Relaxed crystal structures

Ti3Ru (Pm-3n), relaxed in PBE:
{"group": "Pm-3n", "cell": {"a": 5.018}, "sites": [["Ti", "6c", 0.25, 0, 0.5], ["Ru", "2a", 0, 0, 0]]}

Zr3Sb (Pm-3n), relaxed in PBE:
{"group": "Pm-3n", "cell": {"a": 5.619}, "sites": [["Zr", "6c", 0.25, 0, 0.5], ["Sb", "2a", 0, 0, 0]]}
